Relaxed point defects in HgCa2Se3Ba6O18 (Immm)

Each is one defect in a periodic cell, named by the atoms that it adds and removes. Nearby atoms may have rearranged, and its site needn't be the most stable one. Unless it was free, the lattice is the bulk crystal's, which may come from another functional.

O in place of one Ca atom (Ba12Ca3Hg2O37Se6, charge +2), loosely relaxed in r2SCAN:
60
Lattice="5.8145 0 8.2195 -5.8145 0 8.2195 -2.9073 -8.7271 4.1097" pbc="T T T"
O -0.115 -0.11 2.392
O -1.229 -4.572 4.114
O -1.817 -1.753 4.051
O 1.215 -1.255 4.11
O -2.921 -2.456 4.262
O -0.128 -0.077 5.806
O 0.026 -5.842 5.932
Ba -2.921 -5.676 6.027
Ba -0.078 -2.922 6.14
Ba -2.913 -0.005 6.242
Ba 2.906 0 6.246
O -2.893 -2.995 6.518
O 1.626 -4.178 8.15
O 1.622 -1.584 8.133
Se -2.757 -8.545 8.203
O -4.179 -7.477 8.19
O -1.55 -7.363 8.193
Ca 0.001 -5.715 8.217
Se 2.917 -2.932 8.154
O -4.19 -1.614 8.244
O 4.236 -1.591 8.159
Hg -0.001 -0.019 8.217
O -4.21 -4.205 8.309
O -1.629 -4.189 8.319
Se -2.919 -2.932 8.294
O -1.603 -1.6 8.26
O 2.913 -2.864 9.918
O -2.917 -2.871 10.08
Ba -2.91 0 10.183
Ba -2.92 -5.785 10.328
Ba -5.899 -2.944 10.271
Ba 0.083 -2.915 10.291
Ba 2.921 -5.627 10.419
O -5.792 -5.867 10.515
O -0.033 -5.819 10.499
O 0.114 -0.067 10.631
Hg 2.906 -8.709 12.32
O -7.106 -7.16 12.338
O -4.515 -7.135 12.347
O -1.325 -7.124 12.303
O 1.268 -7.12 12.299
Se -5.788 -5.793 12.335
Se -0.03 -5.78 12.315
O -4.491 -4.541 12.328
O -1.332 -4.53 12.327
O 1.221 -4.549 12.338
Ca -2.908 -2.874 12.33
O 1.804 -1.734 12.25
O -1.229 -1.241 12.328
O 0.127 -0.12 14.044
O -0.037 -5.851 14.14
Ba 0.003 -8.708 14.284
Ba -2.89 -5.778 14.331
Ba 0.071 -2.946 14.375
O -2.885 -2.893 14.582
Ca -0.006 -5.829 16.437
O -1.612 -4.202 16.381
Se -3.057 -8.542 16.454
O -1.638 -7.474 16.467
O -4.257 -7.353 16.478

O in place of one Ca atom (Ba12Ca3Hg2O37Se6, charge -2), loosely relaxed in r2SCAN:
60
Lattice="5.8145 0 8.2195 -5.8145 0 8.2195 -2.9073 -8.7271 4.1097" pbc="T T T"
O -1.245 -4.57 4.087
O 1.353 -1.264 4.118
O -1.21 -1.249 4.104
O 0.006 -5.812 5.933
Ba -2.915 -5.744 6.069
Ba -0.124 -2.895 6.076
Ba -2.813 -0.074 6.235
Ba 2.892 -0.032 6.202
O -2.853 -8.718 6.386
O -2.893 -2.936 6.513
O 1.63 -4.265 8.134
Se 2.926 -2.986 8.145
O 1.613 -1.679 8.079
O 4.211 -1.661 8.131
Se -2.887 -8.714 8.208
O -4.177 -7.42 8.191
O -1.614 -7.425 8.206
Ca -5.811 -5.851 8.219
Ca -0.018 -5.81 8.209
Hg 0.021 -0.057 8.249
O -1.626 -4.253 8.28
O -4.206 -4.239 8.28
Se -2.91 -2.977 8.271
O -4.201 -1.648 8.292
O -1.601 -1.649 8.302
O 2.903 -2.936 9.904
O -2.887 -8.682 10.044
O -2.909 -2.948 10.078
Ba -2.928 -0.019 10.229
Ba -2.906 -5.854 10.289
Ba 0.108 -2.967 10.266
Ba -5.934 -2.903 10.332
Ba 2.953 -0.15 10.285
Ba 2.916 -5.692 10.38
O -0.004 -5.901 10.492
O -5.764 -5.849 10.501
O 0.062 -0.014 10.536
O -7.058 -7.137 12.321
O -1.335 -7.124 12.31
Se -0.016 -5.864 12.335
Se -5.794 -5.794 12.325
O 1.278 -4.705 12.337
O -1.285 -4.56 12.301
O -4.499 -4.52 12.324
Ca -2.868 -2.907 12.322
O 1.503 -2.301 12.288
O -1.179 -1.305 12.345
O 1.214 -7.246 12.371
O -4.49 -7.093 12.359
O 1.561 -0.873 12.448
O -0.052 -5.878 14.165
Ba -2.897 -5.819 14.341
Ba 0.133 -2.958 14.347
O -2.868 -2.986 14.556
O -4.309 -7.458 16.354
O -1.593 -4.245 16.39
Hg 0.012 -0.023 16.414
Se -2.974 -8.591 16.455
O -1.763 -7.256 16.462
O -3.004 -8.584 18.255

O in place of one Ca atom (Ba12Ca3Hg2O37Se6, charge -4), loosely relaxed in r2SCAN:
60
Lattice="5.8145 0 8.2195 -5.8145 0 8.2195 -2.9073 -8.7271 4.1097" pbc="T T T"
O -1.189 -1.302 4.069
O 1.386 -1.223 4.063
O -1.261 -4.544 4.152
Ba -2.902 -0.242 5.934
O 0.038 -0.019 5.868
O 0.058 -5.779 5.952
Ba -2.923 -5.792 6.056
Ba -0.065 -2.913 6.078
Ba 2.849 -0.015 6.293
O -2.882 -8.663 6.42
O -2.929 -2.982 6.545
O 1.706 -4.366 8.146
Hg -5.644 -0.146 8.146
Se -2.895 -8.715 8.201
O -4.241 -7.473 8.239
O -1.66 -7.356 8.214
Ca -0.013 -5.791 8.197
Se 2.925 -3.041 8.181
O 1.602 -1.817 8.179
O 4.146 -1.698 8.16
O -1.869 -1.439 8.218
Ca -5.81 -5.867 8.279
O -1.448 -4.052 8.28
Se -2.889 -3.011 8.298
Hg -0.15 -0.211 8.271
O -4.035 -4.377 8.35
O -4.382 -1.866 8.358
O 2.938 -3.036 9.96
O -2.836 -2.913 10.077
Ba -2.874 -5.929 10.348
Ba 2.921 -5.794 10.381
O -0.039 -5.696 10.384
Ba -5.991 -2.914 10.372
Ba 0.253 -2.913 10.406
O -5.812 -5.747 10.505
O 1.421 -0.895 11.832
O 1.624 -7.405 12.219
O -1.577 -7.529 12.34
O -7.009 -7.079 12.345
O -4.481 -6.965 12.301
Se -5.787 -5.769 12.322
Se 0.012 -5.712 12.303
O 1.326 -4.602 12.326
O -4.523 -4.424 12.318
Ca -2.891 -2.848 12.316
O -1.192 -1.335 12.294
O -1.315 -4.475 12.356
O 1.674 -2.074 12.596
O 0.175 -0.152 14.021
Ba 0.166 -8.681 14.175
Ba -2.842 -5.813 14.298
O 0.069 -5.782 14.321
Ba -5.89 -8.666 14.365
Ba 0.043 -2.999 14.408
O -2.898 -2.987 14.555
O -3.225 -8.431 14.695
Se -3.047 -8.575 16.431
O -1.546 -4.243 16.378
O -1.833 -7.223 16.453
O -4.39 -7.49 16.719

O in place of one Ca atom (Ba12Ca3Hg2O37Se6, charge +1, atomic moments summing to 0.9 μB), loosely relaxed in r2SCAN:
60
Lattice="5.8145 0 8.2195 -5.8145 0 8.2195 -2.9073 -8.7271 4.1097" pbc="T T T"
O -0.108 -0.107 2.391
O -1.231 -4.569 4.106
O -2.909 -2.495 4.114
O -1.795 -1.727 4.106
O 1.225 -1.247 4.112
O -0.117 -0.065 5.805
O 0.025 -5.838 5.934
Ba -2.921 -5.627 6.036
Ba -0.106 -2.916 6.143
Ba -2.916 -0.035 6.234
O -2.908 -2.885 6.545
O 1.623 -4.191 8.125
Se 2.919 -2.94 8.143
O 1.612 -1.591 8.113
O 4.227 -1.596 8.123
Se -2.76 -8.541 8.201
O -4.178 -7.469 8.191
O -1.552 -7.357 8.191
Ca -0.002 -5.707 8.217
Hg -0.001 -0.02 8.218
O -4.211 -4.212 8.301
O -1.624 -4.189 8.313
Se -2.921 -2.94 8.294
O -4.214 -1.599 8.313
O -1.597 -1.585 8.322
O 2.913 -2.888 9.893
O -2.917 -2.898 10.093
Ba -2.91 -0.001 10.176
Ba 2.914 -0.035 10.201
Ba -2.924 -5.776 10.324
Ba -5.913 -2.938 10.273
Ba 0.101 -2.914 10.293
Ba 0.003 -8.725 10.369
Ba 2.92 -5.633 10.403
O -5.791 -5.861 10.511
O -0.032 -5.837 10.501
O 0.115 -0.062 10.63
Hg 2.906 -8.714 12.326
O -7.107 -7.148 12.342
O -4.512 -7.135 12.345
O -1.32 -7.14 12.308
O 1.276 -7.144 12.314
Se -5.794 -5.791 12.334
Se -0.023 -5.793 12.321
O 1.226 -4.568 12.33
O -4.49 -4.537 12.328
O -1.328 -4.539 12.328
Ca -2.907 -2.881 12.329
O 1.793 -1.726 12.318
O -1.227 -1.245 12.325
O 0.106 -0.108 14.043
O -0.033 -5.86 14.144
Ba -2.893 -5.774 14.331
Ba 0.097 -2.938 14.383
O -2.892 -2.898 14.564
Ca 0 -5.826 16.437
O -1.605 -4.213 16.356
Se -3.056 -8.539 16.453
O -1.639 -7.467 16.465
O -4.265 -7.356 16.465

O in place of one Ca atom (Ba12Ca3Hg2O37Se6, charge -1, atomic moments summing to 0.9 μB), loosely relaxed in r2SCAN:
60
Lattice="5.8145 0 8.2195 -5.8145 0 8.2195 -2.9073 -8.7271 4.1097" pbc="T T T"
O -1.262 -4.573 4.095
O -1.218 -1.23 4.095
O 1.354 -1.247 4.1
O 0.002 -5.829 5.932
Ba -2.92 -5.731 6.077
Ba -0.147 -2.885 6.065
Ba 2.86 -0.022 6.211
Ba -2.768 -0.015 6.283
O -2.862 -8.68 6.384
O -2.929 -2.899 6.496
O 1.636 -4.275 8.132
O 1.577 -1.688 8.107
Se -2.891 -8.701 8.209
O -4.183 -7.411 8.208
O -1.617 -7.414 8.211
Ca -5.817 -5.849 8.228
Ca -0.031 -5.81 8.202
O -1.632 -4.226 8.25
Se 2.906 -2.978 8.15
O 4.177 -1.631 8.15
O -4.212 -4.237 8.258
Se -2.935 -2.963 8.254
O -4.236 -1.647 8.301
O -1.628 -1.616 8.303
Hg 0.014 -0.044 8.262
O 2.901 -2.95 9.913
O -2.877 -8.688 10.044
O -2.918 -2.952 10.063
Ba 0.032 -2.99 10.206
Ba -2.965 -0.016 10.223
Ba -2.915 -5.848 10.285
Ba -5.936 -2.895 10.339
Ba 3 -0.097 10.264
Ba 2.905 -5.689 10.401
O -0.015 -5.866 10.494
O -5.77 -5.837 10.509
O 0.17 -0.073 10.587
O 1.806 -2.274 12.068
O 1.261 -7.176 12.343
O -7.055 -7.146 12.315
O -1.302 -7.15 12.307
Se -5.803 -5.785 12.332
Se -0.029 -5.836 12.336
O -1.33 -4.573 12.324
O -4.514 -4.516 12.339
Ca -2.903 -2.908 12.316
O -1.14 -1.357 12.303
O -4.477 -7.089 12.365
O 1.231 -4.63 12.358
O 1.627 -1.086 12.603
O -0.057 -5.883 14.163
Ba -2.91 -5.818 14.344
Ba 0.089 -2.955 14.386
O -2.885 -2.956 14.563
Se -3.007 -8.616 16.449
O -4.305 -7.481 16.357
O -1.592 -4.227 16.374
Hg 0.004 -0.01 16.415
O -1.714 -7.377 16.502
O -2.972 -8.716 18.225

O in place of one Hg atom (Ba12Ca4HgO37Se6, charge +2), loosely relaxed in r2SCAN:
60
Lattice="5.8145 0 8.2195 -5.8145 0 8.2195 -2.9073 -8.7271 4.1097" pbc="T T T"
O -0.064 -0.032 1.603
O -1.252 -1.215 4.023
O 1.21 -1.203 3.963
O -1.271 -4.489 4.101
O -3.014 -8.396 4.434
O 0.021 -5.784 5.93
O 0.03 -0.001 6.004
Ba -2.862 -5.79 6.136
Ba -0.021 -2.934 6.226
Ba 3.05 -0.054 6.257
Ba -3.054 -0.023 6.284
O -2.886 -2.981 6.382
O -4.15 -7.479 8.141
O -1.688 -7.476 8.118
Ca 0.003 -5.849 8.237
O -4.177 -4.271 8.203
O -1.615 -4.255 8.225
O 1.577 -4.213 8.225
Se -2.905 -2.974 8.22
Se 2.874 -2.971 8.231
O -4.152 -1.714 8.216
O -1.613 -1.674 8.211
O 1.561 -1.617 8.236
O 4.101 -1.691 8.255
Se -2.919 -8.712 8.427
O -2.904 -2.971 10.047
O 2.855 -2.964 10.047
Ba -5.83 -2.881 10.177
Ba -0.029 -2.853 10.248
Ba -2.916 -0.009 10.156
Ba 2.959 -5.898 10.293
Ba -2.952 -5.772 10.285
Ba 2.832 -0.051 10.287
O -5.744 -5.749 10.494
O 0.064 -5.851 10.596
O -6.965 -7.056 12.264
O -4.434 -7.053 12.312
O -1.093 -7.108 12.348
Se -5.788 -5.732 12.323
O 1.303 -4.627 12.34
O -4.518 -4.478 12.342
O -1.362 -4.446 12.335
Ca 2.903 -2.903 12.325
Ca -2.962 -2.825 12.328
O -1.311 -1.279 12.328
O 1.276 -1.306 12.312
Hg -2.915 -8.711 12.397
O 1.732 -7.628 12.405
Se -0.147 -5.616 12.351
Se -0.018 0 12.351
O 0.055 -5.81 14.097
Ba -2.956 -5.823 14.418
Ba -0.008 -2.748 14.497
O -2.934 -8.713 14.638
O -2.966 -2.922 14.626
O -4.207 -7.429 16.446
O -1.618 -7.442 16.423
Ca -0.013 -5.834 16.425
O -1.664 -4.25 16.429
O -2.902 -8.722 18.225

O in place of one Hg atom (Ba12Ca4HgO37Se6, charge -2), loosely relaxed in r2SCAN:
60
Lattice="5.8145 0 8.2195 -5.8145 0 8.2195 -2.9073 -8.7271 4.1097" pbc="T T T"
O 0.033 -0.007 2.364
O -1.276 -4.505 4.108
O -1.291 -1.307 4.127
O 1.288 -1.324 4.146
Se 0.007 -0.023 4.114
O 0.03 -5.786 5.948
O -0.022 -0.019 5.946
Ba -2.785 -5.869 6.23
Ba 0.008 -2.902 6.177
Ba 2.976 -0.094 6.165
Ba -2.982 -0.02 6.242
O -2.873 -2.987 6.385
O -4.183 -7.445 8.238
O -4.16 -4.274 8.225
O 1.592 -4.256 8.211
O -1.59 -4.232 8.246
Se -2.907 -2.958 8.216
Se 2.919 -3.032 8.223
O 4.178 -1.815 8.224
O -4.162 -1.711 8.198
O -1.611 -1.656 8.2
O 1.62 -1.686 8.192
O -1.592 -7.452 8.283
Ca 0.038 -5.865 8.259
O 2.873 -3.005 10.046
O -2.901 -2.946 10.04
Ba 3.088 -0.046 10.127
Ba 0.009 -2.862 10.229
Ba -5.816 -2.83 10.189
Ba -2.994 -0.017 10.154
Ba -2.93 -5.857 10.277
Ba 2.935 -6.028 10.363
O -5.787 -5.798 10.489
O 0.07 -5.814 10.546
O -0.063 -0.023 10.452
O 1.575 -8.038 12.137
O -1.419 -4.547 12.231
O 1.325 -1.305 12.204
Hg -2.842 -8.723 12.319
O -7.028 -7.057 12.338
O -4.472 -7.084 12.323
Se -5.81 -5.786 12.318
O -4.531 -4.511 12.317
Ca -2.924 -2.898 12.315
Ca 2.91 -2.916 12.31
O -1.276 -1.337 12.282
Se 0.028 -0.035 12.276
O -1.12 -7.115 12.368
Se -0.059 -5.641 12.358
O 1.13 -4.31 12.351
O 1.542 -6.668 12.556
O 0.079 -0.046 14.02
O -0.106 -5.62 14.165
Ba -2.919 -5.867 14.383
Ba 0.001 -2.767 14.48
O -2.912 -3.026 14.598
O -1.599 -7.461 16.33
O -4.187 -7.465 16.408
Ca 0 -5.858 16.417
O -1.671 -4.35 16.47

O in place of one Hg atom (Ba12Ca4HgO37Se6, charge -4), loosely relaxed in r2SCAN:
60
Lattice="5.8145 0 8.2195 -5.8145 0 8.2195 -2.9073 -8.7271 4.1097" pbc="T T T"
O -0.025 -0.038 2.333
O -1.33 -4.546 4.105
Ca -2.898 -2.935 4.109
O -1.303 -1.351 4.108
O 1.302 -1.297 4.087
Se -0.02 -0.025 4.079
O -0.004 -0.027 5.85
O 0.049 -5.714 5.936
Ba -2.911 -5.959 6.099
Ba 0.004 -2.892 6.171
Ba -3.023 -0.008 6.239
Ba 2.946 -0.022 6.248
O -2.907 -2.962 6.377
O -4.235 -7.47 8.222
O -1.629 -7.426 8.19
Ca 0.012 -5.858 8.172
O -4.172 -4.265 8.223
O 1.654 -4.307 8.204
O -1.598 -4.211 8.198
Se -2.93 -2.981 8.206
Se 2.927 -3.013 8.218
O 1.626 -1.776 8.206
O -4.18 -1.709 8.209
O -1.638 -1.651 8.207
O 4.16 -1.735 8.219
Hg -0.082 -0.057 8.215
Ca -5.805 -5.856 8.25
O -2.896 -2.956 10.035
O 2.897 -3.006 10.065
Ba 0.003 -2.917 10.237
Ba -5.834 -2.807 10.188
Ba 2.925 -0.052 10.208
Ba 2.915 -5.957 10.315
Ba -2.853 -5.872 10.277
O -0.02 -5.718 10.36
O -5.764 -5.71 10.48
O 0.027 -0.055 10.574
O 2.562 -7.456 12.323
O -1.512 -7.273 12.332
O -6.824 -7.105 12.315
O -4.366 -6.833 12.318
Se -5.763 -5.721 12.313
Se -0.065 -5.668 12.341
O 1.335 -4.548 12.318
O -1.321 -4.351 12.318
O -4.599 -4.334 12.315
Ca -2.938 -2.858 12.32
O -1.315 -1.33 12.309
Se -0.016 -0.049 12.344
O 1.117 -7.459 12.358
O 1.292 -1.37 12.353
O -0.025 -0.047 14.088
Ba -5.928 -8.722 14.284
O -0.017 -5.686 14.286
Ba -2.854 -5.881 14.376
Ba -0.027 -2.825 14.472
O -2.893 -3.011 14.593
O -4.213 -7.464 16.404
O -1.598 -7.474 16.457
O -1.601 -4.274 16.457

O in place of one Hg atom (Ba12Ca4HgO37Se6, charge +1, atomic moments summing to 0.9 μB), loosely relaxed in r2SCAN:
60
Lattice="5.8145 0 8.2195 -5.8145 0 8.2195 -2.9073 -8.7271 4.1097" pbc="T T T"
O -1.254 -1.211 4.025
O 1.211 -1.202 3.965
O -1.253 -4.453 4.098
O -3.089 -8.505 4.405
O -2.926 -8.722 5.728
O 0.043 -5.76 5.942
Ba -2.852 -5.796 6.131
Ba -0.014 -2.935 6.233
Ba 3.058 -0.054 6.278
Ba -3.08 -0.009 6.319
O -2.881 -2.975 6.378
O -4.153 -7.476 8.14
O -1.683 -7.474 8.119
Ca 0.007 -5.848 8.236
O -4.179 -4.275 8.205
O -1.615 -4.257 8.233
O 1.58 -4.222 8.228
Se -2.915 -2.968 8.217
Se 2.879 -2.971 8.23
O -4.158 -1.714 8.215
O -1.611 -1.681 8.211
O 4.101 -1.709 8.238
O 1.541 -1.623 8.231
Se -2.921 -8.708 8.419
O -2.88 -8.721 10.107
O -2.899 -2.971 10.051
O 2.858 -2.967 10.054
Ba -5.828 -2.875 10.164
Ba -0.011 -2.838 10.238
Ba 2.964 -5.894 10.31
Ba -2.976 -5.771 10.288
Ba 2.86 -0.064 10.256
O -5.757 -5.761 10.484
O -0.014 0.001 10.529
O 0.056 -5.847 10.59
O -4.43 -7.062 12.313
O -6.997 -7.007 12.324
Se -5.796 -5.733 12.322
O 1.302 -4.625 12.333
O -4.508 -4.482 12.326
O -1.358 -4.45 12.331
Ca 2.903 -2.898 12.329
Ca -2.964 -2.828 12.326
O -1.314 -1.285 12.329
O 1.283 -1.311 12.319
Se -0.011 -0.004 12.35
Hg -2.917 -8.709 12.394
O 1.761 -7.576 12.397
O -1.093 -7.107 12.351
Se -0.139 -5.624 12.35
O 0.049 -5.802 14.099
Ba -5.833 -8.725 14.259
Ba -2.97 -5.83 14.422
Ba -0.004 -2.753 14.509
O -2.975 -2.937 14.614
O -4.208 -7.432 16.441
O -1.609 -7.447 16.423
Ca -0.014 -5.834 16.425
O -1.668 -4.268 16.426
O -2.908 -8.726 18.219

O in place of one Hg atom (Ba12Ca4HgO37Se6, charge -1, atomic moments summing to 0.9 μB), loosely relaxed in r2SCAN:
60
Lattice="5.8145 0 8.2195 -5.8145 0 8.2195 -2.9073 -8.7271 4.1097" pbc="T T T"
O -1.269 -4.483 4.103
Ca -2.907 -2.918 4.115
O -1.309 -1.293 4.141
O 1.277 -1.304 4.121
Se -0.016 -0.007 4.103
O 0.033 -5.776 5.943
O -0.001 -0.019 5.94
Ba 2.91 -0.108 6.127
Ba -2.772 -5.839 6.249
Ba -0.008 -2.895 6.178
Ba -2.999 -0.004 6.254
O -2.885 -2.974 6.396
O -2.922 -8.712 6.459
Ca 0.024 -5.854 8.242
O -4.169 -4.266 8.219
O 1.61 -4.257 8.212
Se -2.915 -2.955 8.225
Se 2.906 -3 8.218
O 4.147 -1.761 8.229
O -4.171 -1.702 8.207
O -1.623 -1.657 8.216
O 1.584 -1.682 8.216
O -4.203 -7.439 8.264
O -1.605 -7.443 8.266
O -1.596 -4.231 8.252
O -2.908 -2.955 10.048
O 2.874 -2.998 10.049
Ba -3.028 -0.004 10.149
Ba -0.006 -2.86 10.228
Ba -5.819 -2.805 10.196
Ba 2.982 -0.074 10.235
Ba -2.955 -5.856 10.261
Ba 2.997 -5.905 10.278
O -5.787 -5.776 10.486
O 0.006 -0.021 10.466
O 0.099 -5.847 10.554
O 1.776 -8.113 12.091
Hg -2.891 -8.723 12.312
O -1.07 -7.162 12.332
O -4.477 -7.08 12.32
O -7.039 -7.036 12.324
Se -5.816 -5.768 12.316
Se -0.072 -5.677 12.333
O -1.38 -4.552 12.279
O -4.524 -4.51 12.319
O 1.213 -4.457 12.342
Ca -2.937 -2.894 12.31
O -1.288 -1.319 12.273
O 1.304 -1.304 12.272
Se 0.002 -0.016 12.297
O 1.657 -6.877 12.531
O 0.003 -5.76 14.119
O 0.019 -0.018 14.054
Ba -2.941 -5.86 14.384
Ba -0.004 -2.766 14.488
O -2.93 -2.99 14.599
O -4.203 -7.459 16.379
O -1.609 -7.448 16.372
Ca 0.011 -5.843 16.416
O -1.647 -4.3 16.433

O in place of one Se atom (Ba12Ca4Hg2O37Se5, charge -2, atomic moments summing to 1.7 μB), loosely relaxed in r2SCAN:
60
Lattice="5.8145 0 8.2195 -5.8145 0 8.2195 -2.9073 -8.7271 4.1097" pbc="T T T"
O -1.279 -4.423 4.073
O -1.298 -1.277 4.066
O 1.294 -1.279 4.151
O -0.041 -5.698 5.951
Ba -2.875 -5.847 6.095
O -2.917 -2.908 6.119
Ba -0.111 -2.812 6.222
Ba 2.901 -0.026 6.17
Ba -2.904 -0.114 6.328
O -2.87 -8.697 6.45
Se -2.908 -8.705 8.219
O -4.201 -7.416 8.19
O -1.612 -7.418 8.247
Ca 0.011 -5.892 8.204
O -4.074 -4.41 8.204
O -1.742 -4.412 8.23
O 1.609 -4.276 8.217
O -2.908 -3.587 8.211
Se 2.909 -2.993 8.216
O 1.648 -1.725 8.208
O 4.175 -1.73 8.222
O -4.461 -1.376 8.211
O -1.351 -1.379 8.227
O -2.945 -8.696 9.987
O 2.896 -2.996 10.022
Ba -2.911 -0.111 10.109
Ba -5.703 -2.811 10.213
Ba -0.111 -2.815 10.181
Ba -2.939 -5.847 10.342
Ba 2.942 -5.838 10.263
O -2.896 -2.905 10.314
Ba 2.912 -0.026 10.266
O -0.022 -5.823 10.519
O -5.773 -5.698 10.484
Ca 2.903 -2.886 12.195
Hg -2.829 -8.639 12.332
Hg 2.83 -8.637 12.324
O -1.293 -7.111 12.347
O 1.266 -7.137 12.309
O -7.076 -6.961 12.296
Se 0.001 -5.758 12.327
Se -5.814 -5.682 12.327
O 1.301 -4.552 12.305
O -1.281 -4.531 12.347
O -1.294 -1.291 12.348
O 1.289 -1.295 12.31
O -4.556 -6.965 12.359
O -4.529 -4.428 12.36
Ca -2.902 -2.885 12.459
O 0.023 -5.822 14.135
Ba -2.942 -5.837 14.39
Ba 0.113 -2.815 14.472
O -2.895 -3 14.629
O -2.909 -8.715 14.674
Se -2.908 -8.726 16.438
O -4.203 -7.422 16.44
O -1.61 -7.426 16.431
O -1.612 -4.282 16.438
Ca -0.011 -5.893 16.451
O -2.907 -8.71 18.201

O in place of one Se atom (Ba12Ca4Hg2O37Se5, charge -4), loosely relaxed in r2SCAN:
60
Lattice="5.8145 0 8.2195 -5.8145 0 8.2195 -2.9073 -8.7271 4.1097" pbc="T T T"
O 0.022 -0.023 1.614
O -1.244 -4.355 4.034
O 1.435 -1.546 4.096
O -1.575 -1.188 4.12
O -0.709 -0.005 4.064
O -0.041 -5.623 5.925
Ba 2.491 -0.014 5.944
Ba 0.037 -2.725 6.091
Ba -2.824 -5.997 6.249
O -2.832 -3.044 6.382
O 1.705 -1.725 8.143
O -4.476 -7.545 8.22
O -1.462 -7.208 8.199
Ca 0.095 -5.807 8.176
O -4.151 -4.379 8.162
O 1.664 -4.248 8.181
Se -2.88 -3.06 8.217
Se 2.941 -2.999 8.206
O -4.183 -1.834 8.169
O -1.57 -4.276 8.254
O -1.66 -1.761 8.267
O 4.241 -1.815 8.258
Hg -0.034 -0.006 8.58
O -2.941 -3.081 10.03
Ba 3.17 -0.005 10.033
O 2.849 -2.967 10.07
Ba -2.869 -6.013 10.206
Ba -0.002 -2.946 10.195
Ba -5.736 -2.751 10.342
Ba 2.927 -5.76 10.35
Ba -3.248 -0.024 10.365
Ba -5.669 -8.721 10.497
O -5.746 -5.73 10.498
O 0.123 -5.724 10.485
O 0.557 -0.12 10.585
O -3.052 -8.721 10.675
O -1.218 -1.298 12.061
O -1.188 -7.026 12.272
O -7.101 -6.904 12.304
Se -5.795 -5.683 12.336
Se 0.041 -5.743 12.316
O -4.479 -4.475 12.344
O -1.246 -4.503 12.27
Ca -2.822 -2.951 12.288
Se -0.003 -0.003 12.331
O -4.579 -6.985 12.409
O 1.349 -6.915 12.389
O 1.264 -4.4 12.373
Ca 2.841 -2.873 12.366
O 1.218 -1.249 12.749
O -0.054 -5.747 14.181
Ba -2.896 -5.796 14.303
Ba 0.007 -2.982 14.464
O -2.793 -3.044 14.593
O -4.132 -7.484 16.029
Hg -0.004 -0.011 16.043
Ca -0.057 -5.855 16.476
O -1.637 -4.326 16.502
O -1.694 -7.441 16.716
O -3.483 -8.604 18.172

O in place of one Se atom (Ba12Ca4Hg2O37Se5, charge -6), loosely relaxed in r2SCAN:
60
Lattice="5.8145 0 8.2195 -5.8145 0 8.2195 -2.9073 -8.7271 4.1097" pbc="T T T"
O 0.101 -0.069 1.796
O -1.28 -4.483 4.035
O -1.176 -1.585 4.081
O 1.185 -1.57 4.13
O 0 -0.725 4.114
Ca -2.88 -2.992 4.167
O -0.1 -5.714 5.94
Ba -2.888 -6.112 6.348
Ba -0.018 -2.848 6.269
O -2.744 -3.031 6.41
O -0.11 -0.082 6.433
O -4.18 -4.284 8.087
O -4.172 -1.764 8.112
O -4.479 -7.337 8.178
Ca 0.032 -5.743 8.23
O 1.654 -4.235 8.172
Se -2.913 -3.014 8.219
Se 2.903 -2.954 8.221
O 1.64 -1.73 8.187
O -1.346 -7.332 8.274
O -1.632 -4.275 8.317
O 4.156 -1.721 8.262
O -1.666 -1.754 8.361
O -3.081 -3.085 10.027
Ba -2.925 -6.116 10.087
O 2.85 -2.981 10.076
Ba -5.634 -8.682 10.223
Ba -0.258 -8.723 10.167
Ba -5.808 -2.852 10.172
Ba 2.9 -5.784 10.348
Ba -0.013 -2.773 10.358
O -5.72 -5.686 10.496
O 0.146 -5.65 10.507
O -1.588 -1.36 12.067
O -7.053 -6.995 12.239
O -1.252 -6.936 12.207
Se -5.817 -5.723 12.327
Se -0.003 -5.698 12.33
O -1.266 -4.413 12.251
Ca -2.94 -2.993 12.268
O -4.551 -6.965 12.394
O 1.261 -6.921 12.444
O -4.573 -4.452 12.423
O 1.247 -4.399 12.419
Hg -2.901 -8.697 12.543
O 1.593 -1.348 12.554
O -0.151 -5.667 14.152
Ba -2.904 -5.772 14.309
Ba 0.007 -2.762 14.299
Ba -6.005 -8.676 14.435
Ba 0.257 -8.726 14.497
O -2.447 -8.557 14.524
O -2.856 -2.963 14.583
O -4.174 -7.248 16.197
Se -2.908 -8.518 16.43
Ca -0.037 -5.742 16.427
O -1.651 -4.224 16.474
O -1.652 -7.241 16.676
O -3.368 -8.585 18.361
Hg -2.925 -8.697 20.342

O in place of one Se atom (Ba12Ca4Hg2O37Se5, charge -8), loosely relaxed in r2SCAN:
60
Lattice="5.8145 0 8.2195 -5.8145 0 8.2195 -2.9073 -8.7271 4.1097" pbc="T T T"
O -0.033 -0.041 2.398
O -1.23 -4.411 4.106
O -1.279 -1.27 4.17
O 1.288 -1.294 4.198
Se 0.012 -0.03 4.163
O 0.122 -5.655 5.955
O -2.979 -3.601 6.013
O -3.019 -2.171 6.069
Ba -2.891 -5.926 6.347
Ba -0.344 -2.913 6.395
O 4.134 -1.805 8.058
O -1.573 -7.491 8.188
Ca 0.068 -5.93 8.196
O -1.388 -4.425 8.191
O -1.474 -1.323 8.215
O -4.196 -7.446 8.266
Se 2.888 -3.072 8.253
O -4.373 -1.403 8.331
O -4.466 -4.376 8.408
O 1.636 -1.805 8.363
O 1.649 -4.354 8.462
O -2.856 -8.664 10.022
O 3.136 -3.004 10.036
Ba -2.902 -5.454 10.071
Ba -0.308 -2.919 10.097
Ba -5.566 -2.918 10.174
Ba -3.015 -0.234 10.162
Ba 2.996 -0.008 10.2
Ba -0.088 -8.645 10.436
Ba 2.904 -5.858 10.391
O -0.172 -5.832 10.391
Ba -5.654 -8.569 10.499
O -5.914 -5.777 10.532
O -2.837 -2.785 10.463
O -0.454 -0.015 10.678
O 1.222 -1.33 11.97
O 1.235 -4.367 12.082
O 1.497 -7.329 12.231
Ca 2.903 -2.825 12.191
O -4.519 -6.917 12.323
Se -0.007 -5.606 12.328
O -4.524 -4.418 12.269
Hg -2.886 -8.714 12.436
Se -5.792 -5.68 12.361
O -1.353 -4.457 12.448
Se 0.01 -0.055 12.364
O -7.055 -6.939 12.474
O -1.385 -7.391 12.613
Ca -2.911 -2.824 12.555
O -1.264 -1.29 12.746
Ba -2.885 -5.891 14.341
O 0.164 -5.673 14.313
O -3.169 -3.15 14.704
Ba 0.322 -2.942 14.661
O -1.62 -7.497 16.155
O -1.684 -4.364 16.377
Hg 0.007 -0.021 16.406
Ca -0.06 -5.905 16.485
O -4.126 -7.456 16.774
O -2.434 -8.726 18.159
